Relaxed point defects in Zn3S2O2H2 (Fdd2)

Each is one defect in a periodic cell, named by the atoms that it adds and removes. Nearby atoms may have rearranged, and its site needn't be the most stable one. Unless it was free, the lattice is the bulk crystal's, which may come from another functional.

Li in place of one Zn atom (H36LiO36S36Zn53, charge +1), relaxed in r2SCAN+rVV10:
162
Lattice="-7.714 0 7.7122 -7.714 0 -7.7122 0 -18.7294 7.7122" pbc="T T T"
Zn -7.701 -2.805 -5.156
O -6.44 -3.748 -3.892
S -8.958 -1.365 -3.859
H -6.948 -4.455 -3.395
S -7.713 -10.744 -2.599
O -7.71 -5.656 -2.594
Zn -5.13 -2.898 -2.586
Zn -10.264 -2.784 -2.587
Zn -7.664 -0.101 -2.457
H -8.222 -4.965 -2.088
Zn -6.434 -12.134 -1.338
Zn -8.991 -9.341 -1.307
Zn -6.416 -6.57 -1.307
O -9.036 -3.744 -1.296
O -3.822 -3.747 -1.275
S -11.564 -1.395 -1.298
S -6.457 -1.603 -1.248
H -8.508 -14.295 -0.831
H -9.544 -4.47 -0.827
H -4.323 -4.454 -0.769
O -7.747 -13.095 -0.05
S -5.155 -10.765 -0.031
S -10.284 -10.724 -0.015
S -7.7 -7.958 -0.019
O -10.276 -5.689 -0.037
O -5.133 -5.651 -0.017
Zn -7.766 -2.906 0.047
Zn -12.845 -2.783 -0.014
Zn -2.555 -2.808 -0.014
Zn -5.249 -0.108 -0.029
Zn -10.286 -0.002 -0.004
H -7.213 -13.746 0.469
H -10.788 -4.991 0.461
H -5.637 -4.96 0.497
Zn -9.024 -12.112 1.249
O -11.557 -3.744 1.22
S -9.008 -17.352 1.27
O -6.42 -15.055 1.338
Zn -3.889 -12.153 1.25
Zn -6.426 -9.362 1.271
Zn -11.578 -9.341 1.281
Zn -8.985 -6.592 1.258
Zn -3.842 -6.576 1.262
O -6.423 -3.743 1.32
O -1.273 -3.698 1.275
S -14.13 -1.368 1.314
S -8.993 -1.404 1.274
S -3.847 -1.375 1.255
H -12.063 -4.441 1.733
H -11.109 -14.293 1.771
H -5.934 -14.296 1.812
H -6.894 -4.47 1.824
H -1.77 -4.416 1.768
Zn -7.859 -15.74 2.417
O -10.322 -13.095 2.526
O -5.203 -13.091 2.507
S -7.726 -10.768 2.546
S -2.592 -10.772 2.536
S -5.13 -7.965 2.546
O -12.832 -5.654 2.529
O -7.692 -5.686 2.546
O -2.553 -5.643 2.537
Zn -10.208 -2.899 2.487
S -12.872 -10.743 2.558
S -10.278 -7.957 2.556
Zn -5.134 -2.785 2.552
Zn -12.743 -0.101 2.619
Zn -2.608 -0.012 2.611
H -4.626 -13.768 3.003
H -13.348 -4.963 3.033
H -3.056 -4.945 3.041
H -9.804 -13.746 3.062
H -8.188 -4.988 3.06
O -3.785 -14.869 3.711
Zn -6.455 -12.155 3.824
Zn -11.611 -12.135 3.837
Zn -1.288 -12.113 3.818
Zn -9.003 -9.361 3.844
Zn -3.86 -9.371 3.835
Zn -14.142 -9.324 3.843
Zn -11.55 -6.567 3.827
Zn -6.402 -6.591 3.835
Zn -1.278 -6.577 3.827
O -8.938 -3.742 3.836
O -3.83 -3.684 3.827
S -11.52 -1.604 3.81
S -6.421 -1.388 3.848
S -11.577 -17.299 3.856
O -8.937 -15.055 3.857
H -3.261 -14.188 4.208
H -13.664 -14.337 4.326
H -8.463 -14.297 4.343
H -9.452 -4.439 4.342
H -4.332 -4.389 4.329
S -5.87 -17.497 4.411
Zn -10.316 -0.108 5.033
Li -5.179 -15.268 5.097
O -12.881 -13.102 5.105
O -7.772 -13.09 5.076
O -2.555 -12.996 5.145
S -10.303 -10.766 5.116
S -5.165 -10.768 5.107
S -7.708 -7.964 5.122
S -2.572 -7.965 5.107
S -12.845 -7.938 5.123
O -10.255 -5.648 5.104
O -5.125 -5.637 5.106
Zn -7.7 -2.786 5.123
Zn -5.141 -0.001 5.141
Zn -10.279 -15.966 5.166
H -12.369 -13.787 5.617
H -2.082 -13.716 5.629
H -10.757 -4.958 5.622
H -5.63 -4.946 5.614
H -7.274 -13.766 5.651
S -4.364 -17.505 5.917
S -8.965 -17.35 6.418
S -14.141 -17.299 6.418
O -11.564 -15.033 6.427
O -1.313 -15.033 6.425
Zn -9.03 -12.154 6.391
Zn -3.862 -12.082 6.407
Zn -11.573 -9.352 6.411
Zn -6.437 -9.37 6.411
Zn -8.981 -6.577 6.397
Zn -3.855 -6.59 6.386
O -6.427 -3.682 6.424
S -9.017 -1.375 6.421
O -6.563 -14.867 6.491
H -11.072 -14.309 6.919
H -6.919 -4.403 6.912
H -6.066 -14.187 7.015
Zn -12.824 -15.968 7.711
Zn -7.732 -15.886 7.69
O -10.317 -13.081 7.675
O -5.125 -12.993 7.715
S -7.735 -10.772 7.679
S -10.278 -7.954 7.689
S -5.147 -7.965 7.684
O -7.694 -5.647 7.677
Zn -7.669 -0.015 7.672
Zn -2.464 -15.756 7.816
H -9.803 -13.766 8.188
H -4.643 -13.713 8.191
H -8.201 -4.957 8.186
S -6.435 -17.343 8.947
S -11.575 -17.351 9.03
O -9.011 -15.006 8.975
O -3.854 -15.031 8.965
Zn -6.456 -12.116 8.985
Zn -9.007 -9.365 8.978
Zn -6.413 -6.576 8.965
H -8.517 -14.293 9.47
S -7.716 -7.951 10.25
Zn -7.716 -18.725 10.28
Zn -5.19 -15.974 10.259
Zn -10.297 -15.885 10.254
O -7.73 -13.06 10.257
H -7.232 -13.762 10.756
O -6.457 -15.037 11.533
S -9.047 -17.343 11.56
Zn -7.73 -15.973 12.801

Li in place of one Zn atom (H36LiO36S36Zn53, charge -1), relaxed in r2SCAN+rVV10:
162
Lattice="-7.714 0 7.7122 -7.714 0 -7.7122 0 -18.7294 7.7122" pbc="T T T"
Zn -7.698 -2.779 -5.166
O -6.409 -3.718 -3.888
S -8.991 -1.405 -3.87
H -6.915 -4.411 -3.381
S -7.708 -10.759 -2.574
O -7.704 -5.659 -2.59
Zn -10.266 -2.789 -2.596
Zn -5.124 -2.774 -2.596
H -8.205 -4.95 -2.092
Zn -6.441 -12.168 -1.295
Zn -8.994 -9.363 -1.288
Zn -6.417 -6.57 -1.302
O -8.98 -3.721 -1.313
O -3.834 -3.718 -1.313
S -11.564 -1.417 -1.306
S -6.42 -1.406 -1.305
H -8.512 -14.357 -0.802
H -9.487 -4.416 -0.808
H -4.34 -4.411 -0.806
O -7.722 -13.082 -0.012
S -10.271 -10.752 0.006
S -5.147 -10.765 -0.013
S -7.704 -7.956 -0.006
O -10.274 -5.661 -0.021
O -5.13 -5.657 -0.016
Zn -12.843 -2.787 -0.021
Zn -7.691 -2.785 -0.026
Zn -2.556 -2.776 -0.025
Zn -10.283 -0.009 -0.014
H -7.226 -13.797 0.483
H -10.774 -4.952 0.478
H -5.628 -4.949 0.485
O -6.447 -15.034 1.247
S -9.012 -17.326 1.259
Zn -9.005 -12.17 1.276
Zn -3.886 -12.175 1.272
Zn -11.568 -9.364 1.285
Zn -6.428 -9.372 1.284
Zn -8.989 -6.573 1.268
Zn -3.845 -6.576 1.268
O -11.551 -3.722 1.255
O -6.406 -3.721 1.261
O -1.266 -3.716 1.255
S -14.127 -1.404 1.268
S -8.993 -1.42 1.267
S -3.86 -1.398 1.256
H -11.078 -14.358 1.763
H -5.945 -14.338 1.759
H -12.057 -4.415 1.761
H -6.913 -4.415 1.767
H -1.772 -4.411 1.76
O -5.172 -13.079 2.537
Zn -5.123 -2.784 2.544
Zn -5.174 -18.691 2.595
Zn -7.694 -16.009 2.577
O -10.294 -13.082 2.558
S -12.856 -10.756 2.573
S -7.712 -10.773 2.565
S -2.578 -10.775 2.557
S -10.278 -7.957 2.565
S -5.133 -7.964 2.561
O -12.846 -5.657 2.55
O -7.699 -5.66 2.553
O -2.559 -5.659 2.551
Zn -10.274 -2.785 2.554
Zn -7.715 -0.004 2.555
Zn -2.568 -0.004 2.552
H -4.628 -13.802 3.019
H -13.346 -4.947 3.049
H -9.796 -13.797 3.053
H -8.199 -4.952 3.053
H -3.059 -4.951 3.05
O -3.801 -14.909 3.688
S -11.581 -17.335 3.837
O -9.025 -15.035 3.824
Zn -11.578 -12.168 3.84
Zn -6.439 -12.194 3.842
Zn -1.289 -12.152 3.846
Zn -8.996 -9.372 3.849
Zn -11.557 -6.567 3.837
Zn -6.415 -6.579 3.838
Zn -1.275 -6.577 3.837
O -8.975 -3.721 3.829
O -3.837 -3.72 3.827
S -11.564 -1.403 3.831
S -6.421 -1.413 3.836
S -6.382 -17.292 3.886
Zn -14.138 -9.358 3.858
Zn -3.858 -9.378 3.851
H -3.287 -14.259 4.226
H -13.657 -14.341 4.333
H -8.515 -14.34 4.328
H -9.482 -4.415 4.336
H -4.343 -4.415 4.332
Zn -7.674 -18.693 5.097
Zn -10.288 -15.96 5.12
Li -5.181 -15.648 5.095
O -12.869 -13.081 5.125
O -7.743 -13.079 5.108
S -10.293 -10.764 5.132
S -5.146 -10.778 5.132
S -12.846 -7.951 5.131
S -7.708 -7.963 5.134
S -2.567 -7.966 5.128
O -10.271 -5.655 5.124
O -5.129 -5.659 5.121
Zn -7.703 -2.781 5.122
Zn -5.142 -0.006 5.129
Zn -2.616 -18.683 5.154
O -2.54 -13.029 5.167
H -12.37 -13.792 5.621
H -7.258 -13.801 5.649
H -2.07 -13.772 5.64
H -5.629 -4.952 5.621
H -10.769 -4.946 5.625
S -3.931 -17.274 6.337
S -14.148 -17.335 6.403
S -9.008 -17.349 6.41
O -11.589 -15.03 6.398
O -1.301 -15.04 6.392
Zn -9.007 -12.174 6.396
Zn -3.853 -12.146 6.425
Zn -11.572 -9.366 6.422
Zn -6.426 -9.377 6.419
Zn -8.987 -6.574 6.409
Zn -3.846 -6.579 6.407
O -6.41 -3.72 6.397
S -9.001 -1.394 6.399
O -6.58 -14.911 6.468
H -11.086 -14.332 6.902
H -6.916 -4.416 6.903
H -6.044 -14.259 6.983
Zn -2.628 -16.003 7.646
Zn -5.113 -18.683 7.652
Zn -12.867 -15.962 7.698
Zn -7.738 -15.924 7.675
O -10.305 -13.073 7.687
O -5.111 -13.029 7.738
S -7.719 -10.774 7.701
S -10.276 -7.962 7.702
S -5.14 -7.965 7.702
O -7.701 -5.657 7.692
Zn -7.716 -0.002 7.704
H -9.803 -13.783 8.187
H -4.636 -13.772 8.206
H -8.202 -4.949 8.191
S -11.572 -17.351 8.974
S -6.448 -17.342 8.968
O -9.023 -15.011 8.959
O -3.881 -15.042 8.972
Zn -6.432 -12.153 8.99
Zn -9 -9.375 8.992
Zn -6.417 -6.574 8.978
H -8.518 -14.32 9.465
Zn -5.17 -15.965 10.245
Zn -10.309 -15.923 10.243
O -7.717 -13.065 10.274
S -7.707 -7.963 10.27
H -7.225 -13.784 10.765
S -9.015 -17.342 11.53
O -6.45 -15.033 11.539
Zn -7.746 -15.967 12.819

Li in place of one Zn atom (H36LiO36S36Zn53, atomic moments summing to 0.7 μB), relaxed in r2SCAN+rVV10:
162
Lattice="-7.714 0 7.7122 -7.714 0 -7.7122 0 -18.7294 7.7122" pbc="T T T"
Zn -7.7 -2.796 -5.164
O -6.418 -3.712 -3.881
S -8.994 -1.406 -3.872
H -6.919 -4.416 -3.379
S -7.709 -10.759 -2.577
O -7.697 -5.654 -2.596
Zn -10.274 -2.799 -2.59
Zn -5.127 -2.797 -2.592
H -8.202 -4.954 -2.094
Zn -6.441 -12.162 -1.302
Zn -8.99 -9.359 -1.289
Zn -6.411 -6.573 -1.306
O -8.986 -3.719 -1.311
O -3.841 -3.711 -1.305
S -11.568 -1.415 -1.305
S -6.426 -1.42 -1.298
H -8.518 -14.35 -0.798
H -9.49 -4.422 -0.81
H -4.342 -4.416 -0.802
O -7.729 -13.089 -0.021
S -5.149 -10.767 -0.016
S -10.272 -10.749 0.002
S -7.699 -7.953 -0.007
O -10.269 -5.656 -0.025
O -5.122 -5.651 -0.022
Zn -12.844 -2.8 -0.029
Zn -7.705 -2.802 -0.015
Zn -2.558 -2.792 -0.021
Zn -10.286 -0.01 -0.012
H -7.227 -13.79 0.482
H -10.775 -4.955 0.477
H -5.625 -4.951 0.484
S -9.005 -17.336 1.266
O -6.442 -15.042 1.273
Zn -9.008 -12.161 1.271
Zn -3.887 -12.169 1.269
Zn -11.566 -9.361 1.286
Zn -6.426 -9.371 1.283
Zn -8.985 -6.574 1.266
Zn -3.839 -6.578 1.263
O -11.564 -3.72 1.257
O -6.411 -3.717 1.265
O -1.276 -3.708 1.262
S -14.137 -1.407 1.265
S -8.998 -1.42 1.27
S -3.859 -1.397 1.262
H -11.072 -14.351 1.759
H -5.943 -14.325 1.767
H -12.065 -4.423 1.761
H -6.913 -4.421 1.768
H -1.776 -4.415 1.762
O -5.176 -13.09 2.532
O -12.843 -5.655 2.548
O -7.694 -5.653 2.55
O -2.55 -5.654 2.545
Zn -10.272 -2.806 2.542
Zn -5.149 -18.718 2.567
Zn -7.693 -15.953 2.58
O -10.299 -13.089 2.551
S -12.856 -10.756 2.571
S -7.713 -10.775 2.562
S -2.581 -10.775 2.553
S -10.273 -7.955 2.563
S -5.13 -7.961 2.557
Zn -5.133 -2.793 2.551
Zn -7.717 -0.006 2.556
Zn -2.58 -0.003 2.567
H -4.627 -13.801 3.018
H -13.347 -4.955 3.05
H -3.056 -4.954 3.048
H -9.794 -13.789 3.051
H -8.199 -4.953 3.053
O -3.799 -14.915 3.705
S -11.58 -17.329 3.843
O -8.999 -15.042 3.833
Zn -11.583 -12.162 3.839
Zn -6.439 -12.186 3.839
Zn -1.289 -12.142 3.84
Zn -8.993 -9.371 3.848
Zn -3.857 -9.375 3.849
Zn -11.554 -6.572 3.835
Zn -6.411 -6.579 3.835
Zn -1.269 -6.581 3.834
O -8.989 -3.717 3.835
O -3.841 -3.714 3.827
S -11.568 -1.42 3.828
S -6.425 -1.41 3.84
S -6.386 -17.34 3.889
Zn -14.137 -9.358 3.857
H -3.289 -14.25 4.23
H -13.656 -14.336 4.334
H -8.504 -14.325 4.332
H -9.489 -4.422 4.338
H -4.344 -4.417 4.33
Zn -7.7 -18.722 5.131
Zn -2.599 -18.713 5.118
Zn -10.287 -15.951 5.128
Li -5.18 -15.586 5.091
O -12.873 -13.085 5.12
O -7.745 -13.089 5.103
S -10.292 -10.765 5.127
S -5.148 -10.776 5.126
S -12.842 -7.953 5.128
S -7.704 -7.962 5.131
S -2.564 -7.963 5.125
O -10.267 -5.653 5.122
O -5.124 -5.652 5.117
Zn -7.705 -2.794 5.115
Zn -5.144 -0.007 5.131
O -2.545 -13.029 5.159
H -12.37 -13.789 5.62
H -7.255 -13.8 5.649
H -2.072 -13.762 5.637
H -10.769 -4.953 5.627
H -5.63 -4.953 5.62
S -3.925 -17.322 6.343
S -14.148 -17.328 6.407
S -9.007 -17.344 6.415
O -11.583 -15.031 6.404
O -1.304 -15.05 6.409
Zn -9.009 -12.169 6.393
Zn -3.853 -12.132 6.421
Zn -11.57 -9.368 6.42
Zn -6.425 -9.375 6.418
Zn -8.984 -6.58 6.406
Zn -3.843 -6.58 6.404
O -6.426 -3.713 6.403
S -9.007 -1.396 6.402
O -6.561 -14.917 6.471
H -11.084 -14.323 6.904
H -6.924 -4.42 6.904
H -6.039 -14.25 6.983
Zn -2.626 -15.957 7.649
Zn -5.144 -18.707 7.678
Zn -12.86 -15.953 7.699
Zn -7.737 -15.908 7.68
O -10.31 -13.075 7.681
O -5.114 -13.029 7.73
S -7.72 -10.775 7.695
S -10.274 -7.964 7.698
S -5.135 -7.963 7.699
O -7.698 -5.656 7.691
Zn -7.708 -0.005 7.689
H -9.804 -13.775 8.185
H -4.635 -13.761 8.203
H -8.202 -4.956 8.192
S -11.569 -17.344 8.979
S -6.449 -17.335 8.973
O -3.864 -15.051 8.971
O -9.014 -15.01 8.966
Zn -6.433 -12.145 8.989
Zn -9 -9.376 8.989
Zn -6.414 -6.581 8.976
H -8.515 -14.308 9.468
Zn -10.301 -15.906 10.243
Zn -5.171 -15.957 10.251
O -7.719 -13.065 10.27
S -7.705 -7.965 10.266
H -7.224 -13.777 10.764
S -9.016 -17.337 11.534
O -6.446 -15.035 11.543
Zn -7.741 -15.959 12.818
